Relaxed structures: R-3m NaN3(11-20) on P63/mmc MoSe2(0001)

3 cells of NaN3(11-20) on 10 of MoSe2(0001), with [2-201] along [11-20]; the film is strained by +1.5% and −0.4% in the plane and +0.7% along its normal. The learned potential PET-MAD placed the film on the substrate, for up to three pairs of terminations. DFT then relaxed up to 6 Å on each side of the interface, with the rest of the substrate held and the rest of the film rigid, and the same atoms of each slab alone.

The strained slab of R-3m NaN3(11-20) alone (99 N and 33 Na atoms), relaxed in r2SCAN+rVV10:
132
Lattice="-6.6199 0 0 -1.655 -14.3326 0 0 0 32" pbc="T T F"
N -6.536 -12.187 7.107
N -5.489 -11.657 7.106
N -4.442 -11.127 7.099
N -3.777 -7.409 7.107
N -2.731 -6.879 7.106
N -1.684 -6.348 7.099
N -1.019 -2.631 7.107
N -6.593 -2.101 7.106
N -5.546 -1.571 7.099
Na -2.179 -11.656 7.212
Na -6.041 -6.877 7.212
Na -3.283 -2.1 7.212
Na -6.874 -14.045 8.761
Na -4.116 -9.268 8.761
Na -1.358 -4.49 8.761
N -3.564 -14.045 8.867
N -2.607 -13.368 8.86
N -1.763 -9.944 8.867
N -7.426 -9.267 8.866
N -6.469 -8.591 8.86
N -5.624 -5.166 8.867
N -4.667 -4.49 8.866
N -3.71 -3.813 8.86
N -2.866 -0.389 8.867
N -6.366 -12.453 10.626
N -5.503 -11.657 10.624
Na -2.194 -11.657 10.627
N -4.641 -10.86 10.618
N -3.607 -7.676 10.626
Na -6.055 -6.879 10.627
N -2.745 -6.88 10.624
N -1.882 -6.083 10.618
N -0.849 -2.898 10.626
N -6.606 -2.102 10.624
Na -3.297 -2.102 10.627
N -5.744 -1.305 10.618
Na -6.888 -14.044 12.421
N -3.579 -14.045 12.422
N -2.968 -13.053 12.421
N -1.433 -10.258 12.423
N -7.44 -9.267 12.422
Na -4.13 -9.267 12.421
N -6.83 -8.275 12.421
N -5.295 -5.481 12.423
N -4.682 -4.49 12.422
Na -1.372 -4.489 12.421
N -4.071 -3.498 12.421
N -2.536 -0.703 12.423
N -6.122 -12.647 14.212
N -5.51 -11.656 14.21
Na -2.199 -11.655 14.21
N -4.899 -10.664 14.21
N -3.364 -7.87 14.212
Na -6.061 -6.878 14.21
N -2.751 -6.879 14.21
N -2.14 -5.887 14.21
N -0.606 -3.092 14.212
N -6.613 -2.101 14.21
Na -3.302 -2.1 14.21
N -6.002 -1.109 14.21
Na -6.888 -14.044 15.998
N -3.579 -14.045 15.999
N -2.968 -13.053 15.998
N -1.433 -10.258 16
N -7.44 -9.267 15.999
Na -4.13 -9.267 15.998
N -6.83 -8.275 15.998
N -5.295 -5.481 16
N -4.682 -4.49 15.999
Na -1.372 -4.489 15.998
N -4.071 -3.498 15.998
N -2.536 -0.703 16
N -6.122 -12.647 17.789
N -5.51 -11.656 17.788
Na -2.199 -11.655 17.787
N -4.899 -10.664 17.787
N -3.364 -7.87 17.789
Na -6.061 -6.878 17.787
N -2.751 -6.879 17.788
N -2.14 -5.887 17.787
N -0.606 -3.092 17.789
N -6.613 -2.101 17.788
Na -3.302 -2.1 17.787
N -6.002 -1.109 17.787
Na -6.888 -14.044 19.576
N -3.579 -14.045 19.576
N -2.968 -13.053 19.576
N -1.433 -10.258 19.578
N -7.44 -9.267 19.576
Na -4.13 -9.267 19.576
N -6.83 -8.275 19.576
N -5.295 -5.481 19.578
N -4.682 -4.49 19.576
Na -1.372 -4.489 19.576
N -4.071 -3.498 19.576
N -2.536 -0.703 19.578
N -6.372 -12.454 21.373
N -5.51 -11.66 21.368
Na -2.201 -11.656 21.371
N -4.647 -10.866 21.367
N -3.614 -7.677 21.373
Na -6.063 -6.879 21.371
N -2.751 -6.883 21.368
N -1.889 -6.089 21.367
N -0.856 -2.899 21.373
N -6.613 -2.105 21.368
Na -3.304 -2.101 21.371
N -5.751 -1.311 21.367
N -3.582 -14.051 23.134
N -2.623 -13.379 23.127
N -1.783 -9.945 23.14
N -7.443 -9.273 23.134
N -6.485 -8.602 23.127
N -5.645 -5.167 23.14
N -4.685 -4.496 23.134
N -3.726 -3.824 23.127
N -2.887 -0.39 23.14
Na -6.893 -14.056 23.254
Na -4.135 -9.278 23.254
Na -1.377 -4.5 23.254
Na -2.202 -11.667 24.779
Na -6.064 -6.889 24.779
Na -3.305 -2.112 24.779
N -6.553 -12.223 24.929
N -5.514 -11.682 24.921
N -4.474 -11.141 24.911
N -3.795 -7.445 24.929
N -2.755 -6.904 24.921
N -1.715 -6.364 24.911
N -1.037 -2.668 24.929
N -6.617 -2.127 24.921
N -5.577 -1.586 24.911
